Relaxed structures: Fm-3m Cu(100) on Cmcm Pd3S(001)

12 cells of Cu(100) on 4 of Pd3S(001), with [010] along [100]; the film is strained by +3.2% and +0.1% in the plane and −2.2% along its normal. The learned potential PET-MAD placed the film on the substrate, for up to three pairs of terminations. DFT then relaxed up to 6 Å on each side of the interface, with the rest of the substrate held and the rest of the film rigid, and the same atoms of each slab alone.

The interface (Cu84Pd48S16), relaxed in r2SCAN+rVV10:
148
Lattice="5.9574 4.3332 0 -6.3037 8.6664 0 0 0 35.84" pbc="T T F"
S -0.922 1.27 6.583
S -4.074 5.603 6.583
S 0.481 5.603 6.583
S -2.671 9.936 6.583
Pd 1.419 1.893 6.838
Pd -0.829 3.571 6.84
Pd 3.725 3.571 6.84
Pd -1.733 6.226 6.838
Pd 2.821 6.226 6.838
Pd -3.981 7.904 6.84
Pd 0.574 7.904 6.84
Pd -0.331 10.559 6.838
Pd -3.127 4.307 8.253
Pd 1.427 4.307 8.253
Pd -6.279 8.64 8.253
Pd -1.725 8.64 8.253
Pd 0.065 2.351 9.826
S -2.16 2.979 9.847
S 2.395 2.979 9.847
Pd -0.849 5.002 9.826
Pd 3.705 5.002 9.826
Pd -3.087 6.684 9.826
Pd 1.468 6.684 9.826
S -5.312 7.312 9.847
S -0.757 7.312 9.847
Pd -4.001 9.335 9.826
Pd 0.554 9.335 9.826
Pd -1.684 11.017 9.826
Pd 0 0 11.398
Pd -3.152 4.333 11.398
Pd 1.403 4.333 11.398
Pd -1.749 8.666 11.398
Pd -0.88 3.692 12.748
Pd -0.434 10.641 12.749
Pd 2.737 6.315 12.939
Pd -4.044 8.009 12.941
Pd 1.318 1.972 13.018
Pd 3.674 3.662 12.98
S -4.106 5.683 13.014
S 0.448 5.678 13.011
S 4.969 5.66 13.013
Pd -1.808 6.301 12.976
Pd 0.527 8.022 13.018
S -2.731 9.99 13.012
Pd -3.041 4.245 14.562
Pd 1.482 4.35 14.591
Pd -1.778 8.599 14.59
Pd -0.292 12.874 14.561
Pd -0.673 2.524 15.173
Pd 0.627 10.1 15.173
S 2.816 2.937 15.882
S -0.836 6.908 15.887
S 3.326 7.211 16.37
S -5.059 7.743 16.365
Pd 3.553 5.003 16.673
Pd -3.03 6.844 16.676
Pd -1.313 4.732 16.762
Pd -1.269 11.388 16.771
Pd 1.079 6.139 16.94
Pd -3.344 9.548 16.943
Pd 0.246 0.963 17.221
Pd 1.035 3.45 17.224
Pd 1.835 8.745 17.22
Pd -0.774 8.762 17.224
Cu 2.837 7.086 18.931
Cu -4.785 8.171 18.934
Cu -0.64 2.504 19.002
Cu 4.824 4.194 18.997
Cu 2.376 4.635 19.01
Cu -0.143 4.983 19.029
Cu -2.646 5.387 18.993
Cu -2.311 7.852 19.011
Cu 0.644 10.068 18.999
Cu -1.868 10.354 19.034
Cu 1.942 2.02 19.074
Cu 0.311 7.458 19.072
Cu 0.416 0.963 20.687
Cu 3.403 3.155 20.745
Cu 0.882 3.518 20.727
Cu -1.671 3.894 20.716
Cu 3.861 5.695 20.716
Cu -1.218 6.418 20.743
Cu -3.776 6.765 20.716
Cu 1.787 8.586 20.684
Cu -0.785 8.928 20.726
Cu -0.358 11.473 20.717
Cu 1.344 6.046 20.752
Cu -3.335 9.268 20.754
Cu -0.608 2.435 22.447
Cu 0.703 10.013 22.447
Cu 1.915 2.062 22.453
Cu 4.905 4.243 22.458
Cu 2.37 4.6 22.471
Cu -0.173 4.96 22.46
Cu -2.716 5.325 22.458
Cu 2.812 7.139 22.458
Cu 0.28 7.498 22.452
Cu -2.274 7.846 22.47
Cu -4.826 8.208 22.458
Cu -1.833 10.377 22.459
Cu 0.439 0.99 24.182
Cu 3.417 3.156 24.182
Cu 0.877 3.517 24.182
Cu -1.663 3.878 24.182
Cu 3.856 5.684 24.182
Cu 1.316 6.045 24.182
Cu -1.224 6.406 24.182
Cu -3.764 6.767 24.182
Cu 1.755 8.573 24.182
Cu -0.785 8.934 24.182
Cu -3.325 9.295 24.182
Cu -0.346 11.461 24.182
Cu 1.928 2.074 25.895
Cu -0.612 2.435 25.895
Cu 4.907 4.24 25.895
Cu 2.367 4.601 25.895
Cu -0.173 4.962 25.895
Cu -2.713 5.324 25.895
Cu 2.806 7.129 25.895
Cu 0.266 7.49 25.895
Cu -2.274 7.851 25.895
Cu -4.814 8.212 25.895
Cu 0.705 10.018 25.895
Cu -1.835 10.379 25.895
Cu 0.437 0.988 27.638
Cu 3.416 3.155 27.638
Cu 0.876 3.516 27.638
Cu -1.664 3.877 27.638
Cu 3.854 5.683 27.638
Cu 1.314 6.044 27.638
Cu -1.225 6.405 27.638
Cu -3.765 6.766 27.638
Cu 1.753 8.571 27.638
Cu -0.787 8.932 27.638
Cu -3.327 9.293 27.638
Cu -0.348 11.46 27.638
Cu 1.927 2.071 29.317
Cu -0.613 2.432 29.317
Cu 4.906 4.238 29.317
Cu 2.366 4.599 29.317
Cu -0.174 4.96 29.317
Cu -2.714 5.321 29.317
Cu 2.805 7.127 29.317
Cu 0.265 7.488 29.317
Cu -2.275 7.849 29.317
Cu -4.815 8.21 29.317
Cu 0.704 10.015 29.317
Cu -1.836 10.377 29.317

The strained slab of Fm-3m Cu(100) alone (Cu84), relaxed in r2SCAN+rVV10:
84
Lattice="5.9574 4.3332 0 -6.3037 8.6664 0 0 0 24" pbc="T T F"
Cu 1.936 2.069 6.832
Cu -0.605 2.431 6.832
Cu 4.914 4.236 6.832
Cu 2.373 4.596 6.832
Cu -0.167 4.959 6.832
Cu -2.707 5.32 6.831
Cu 2.813 7.124 6.831
Cu 0.272 7.485 6.832
Cu -2.267 7.848 6.832
Cu -4.806 8.207 6.832
Cu 0.71 10.014 6.832
Cu -1.83 10.375 6.833
Cu 0.446 0.986 8.515
Cu 3.424 3.153 8.517
Cu 0.884 3.514 8.515
Cu -1.657 3.875 8.515
Cu 3.863 5.68 8.516
Cu 1.323 6.041 8.516
Cu -1.218 6.403 8.516
Cu -3.757 6.763 8.516
Cu 1.762 8.569 8.514
Cu -0.778 8.93 8.516
Cu -3.318 9.291 8.517
Cu -0.34 11.459 8.516
Cu 1.934 2.07 10.268
Cu -0.605 2.431 10.268
Cu 4.914 4.237 10.268
Cu 2.373 4.598 10.268
Cu -0.167 4.958 10.268
Cu -2.707 5.319 10.268
Cu 2.812 7.125 10.268
Cu 0.273 7.486 10.268
Cu -2.267 7.847 10.268
Cu -4.808 8.208 10.268
Cu 0.711 10.014 10.268
Cu -1.829 10.375 10.268
Cu 0.446 0.986 12.002
Cu 3.424 3.153 12.002
Cu 0.884 3.514 12.002
Cu -1.656 3.875 12.002
Cu 3.863 5.681 12.002
Cu 1.323 6.042 12.002
Cu -1.217 6.403 12.002
Cu -3.757 6.764 12.002
Cu 1.762 8.569 12.002
Cu -0.778 8.931 12.002
Cu -3.318 9.292 12.002
Cu -0.339 11.458 12.002
Cu 1.935 2.071 13.715
Cu -0.605 2.432 13.715
Cu 4.914 4.237 13.715
Cu 2.374 4.598 13.715
Cu -0.166 4.959 13.715
Cu -2.706 5.32 13.715
Cu 2.813 7.126 13.715
Cu 0.273 7.487 13.715
Cu -2.267 7.848 13.715
Cu -4.807 8.209 13.715
Cu 0.712 10.015 13.715
Cu -1.828 10.376 13.715
Cu 0.444 0.985 15.458
Cu 3.423 3.152 15.458
Cu 0.883 3.513 15.458
Cu -1.657 3.874 15.458
Cu 3.861 5.679 15.458
Cu 1.321 6.04 15.458
Cu -1.219 6.402 15.458
Cu -3.759 6.763 15.458
Cu 1.76 8.568 15.458
Cu -0.78 8.929 15.458
Cu -3.32 9.29 15.458
Cu -0.341 11.457 15.458
Cu 1.934 2.068 17.137
Cu -0.606 2.429 17.137
Cu 4.913 4.235 17.137
Cu 2.373 4.596 17.137
Cu -0.167 4.957 17.137
Cu -2.707 5.318 17.137
Cu 2.812 7.123 17.137
Cu 0.272 7.485 17.137
Cu -2.268 7.846 17.137
Cu -4.808 8.207 17.137
Cu 0.711 10.012 17.137
Cu -1.829 10.373 17.137

The interface (Cu84Pd48S16), relaxed in r2SCAN+rVV10:
148
Lattice="5.9574 4.3332 0 -6.3037 8.6664 0 0 0 38.4" pbc="T T F"
Pd -3.06 4.212 7.601
Pd 1.495 4.212 7.601
Pd -6.212 8.545 7.601
Pd -1.657 8.545 7.601
S -0.963 1.329 8.917
S -4.115 5.662 8.917
S 0.44 5.662 8.917
S -2.712 9.995 8.917
Pd 1.386 1.92 9.064
Pd -0.847 3.608 9.065
Pd 3.707 3.608 9.065
Pd -1.766 6.253 9.064
Pd 2.789 6.253 9.064
Pd -3.999 7.942 9.065
Pd 0.555 7.942 9.065
Pd -0.363 10.586 9.064
Pd -3.142 4.323 10.57
Pd 1.413 4.323 10.57
Pd -6.293 8.657 10.57
Pd -1.739 8.657 10.57
Pd 0.067 2.349 12.138
S -2.156 2.972 12.146
S 2.398 2.972 12.146
Pd -0.85 4.995 12.138
Pd 3.704 4.995 12.138
Pd -3.085 6.683 12.138
Pd 1.47 6.683 12.138
S -5.308 7.305 12.146
S -0.754 7.305 12.146
Pd -4.002 9.329 12.138
Pd 0.553 9.329 12.138
Pd -1.682 11.016 12.138
Pd 0 0 13.7
Pd -3.152 4.333 13.7
Pd 1.403 4.333 13.7
Pd -1.749 8.666 13.7
S 0.398 5.717 15.227
S -2.753 10.048 15.227
S -0.983 1.367 15.256
Pd 1.311 2.025 15.271
Pd -0.919 3.709 15.298
Pd 3.66 3.719 15.308
Pd -1.857 6.329 15.305
Pd 2.711 6.339 15.258
Pd -4.059 8.039 15.258
Pd 0.477 8.045 15.271
S 1.809 10.023 15.258
Pd -0.439 10.685 15.3
Pd 0.056 0.064 16.839
Pd 1.365 4.402 16.815
Pd 2.734 8.635 16.842
Pd -1.798 8.717 16.81
Pd 0.075 2.4 18.26
Pd -0.977 5.038 18.277
Pd 3.695 5.077 18.27
Pd -3.161 6.722 18.277
Pd 0.499 9.343 18.252
Pd -1.681 11.146 18.256
S 2.363 3.108 18.476
Pd 1.376 6.614 18.485
S -5.35 7.387 18.526
S -0.872 7.386 18.488
S 3.741 7.366 18.518
Pd -3.906 9.404 18.456
Cu 2.195 4.858 20.426
Cu -2.435 8.125 20.405
Cu 1.711 2.323 20.521
Cu 4.762 4.483 20.496
Cu -2.85 5.557 20.507
Cu 0.125 7.804 20.523
Cu -0.809 2.73 20.584
Cu -0.262 5.244 20.62
Cu 2.646 7.426 20.552
Cu -5.014 8.477 20.554
Cu 0.535 10.318 20.573
Cu -2.033 10.585 20.62
Cu 3.236 3.441 22.245
Cu 3.685 5.926 22.246
Cu 1.184 6.323 22.249
Cu -1.399 6.699 22.245
Cu -3.9 7.033 22.243
Cu -3.507 9.532 22.244
Cu 0.262 1.258 22.254
Cu 0.74 3.781 22.268
Cu -1.827 4.17 22.279
Cu 1.592 8.852 22.254
Cu -0.955 9.178 22.264
Cu -0.532 11.736 22.274
Cu 1.766 2.333 23.992
Cu -0.778 2.704 23.988
Cu 4.737 4.511 24
Cu 2.203 4.871 24.002
Cu -0.33 5.242 23.983
Cu -2.879 5.599 24
Cu 2.647 7.396 23.991
Cu 0.107 7.756 23.993
Cu -2.441 8.12 24.002
Cu -4.98 8.474 23.99
Cu 0.539 10.289 23.987
Cu -2.013 10.643 23.982
Cu 0.274 1.259 25.719
Cu 3.253 3.425 25.719
Cu 0.713 3.787 25.719
Cu -1.827 4.148 25.719
Cu 3.691 5.953 25.719
Cu 1.151 6.314 25.719
Cu -1.389 6.675 25.719
Cu -3.928 7.037 25.719
Cu 1.59 8.842 25.719
Cu -0.95 9.203 25.719
Cu -3.49 9.564 25.719
Cu -0.511 11.731 25.719
Cu 1.764 2.343 27.431
Cu -0.776 2.704 27.431
Cu 4.742 4.51 27.431
Cu 2.202 4.871 27.431
Cu -0.338 5.232 27.431
Cu -2.877 5.593 27.431
Cu 2.641 7.399 27.431
Cu 0.101 7.76 27.431
Cu -2.439 8.121 27.431
Cu -4.979 8.482 27.431
Cu 0.54 10.287 27.431
Cu -2 10.648 27.431
Cu 0.272 1.258 29.174
Cu 3.251 3.424 29.174
Cu 0.711 3.785 29.174
Cu -1.829 4.146 29.174
Cu 3.69 5.952 29.174
Cu 1.15 6.313 29.174
Cu -1.39 6.674 29.174
Cu -3.93 7.035 29.174
Cu 1.588 8.841 29.174
Cu -0.951 9.202 29.174
Cu -3.491 9.563 29.174
Cu -0.513 11.729 29.174
Cu 1.763 2.341 30.853
Cu -0.777 2.702 30.853
Cu 4.741 4.507 30.853
Cu 2.201 4.868 30.853
Cu -0.339 5.229 30.853
Cu -2.879 5.591 30.853
Cu 2.64 7.396 30.853
Cu 0.1 7.757 30.853
Cu -2.44 8.118 30.853
Cu -4.98 8.479 30.853
Cu 0.539 10.285 30.853
Cu -2.001 10.646 30.853
